Relaxed crystal structures

RhAs2 (P21/c), relaxed in r2SCAN+rVV10:
{"group": "P2_1/c", "cell": {"a": 6.074, "b": 6.087, "c": 6.16, "beta": 114.28}, "sites": [["Rh", "4e", 0.2279, 0.0008, 0.2111], ["As", "4e", 0.1614, 0.1293, 0.8176], ["As", "4e", 0.3435, 0.6279, 0.1308]]}

OsAs2 (Pnnm), relaxed in r2SCAN+rVV10:
{"group": "Pnnm", "cell": {"a": 5.412, "b": 6.195, "c": 3.029}, "sites": [["Os", "2a", 0, 0, 0], ["As", "4g", 0.1708, 0.3663, 0]]}

OsSb2 (Pnnm), relaxed in r2SCAN+rVV10:
{"group": "Pnnm", "cell": {"a": 5.957, "b": 6.711, "c": 3.23}, "sites": [["Os", "2a", 0, 0, 0], ["Sb", "4g", 0.1816, 0.3587, 0]]}
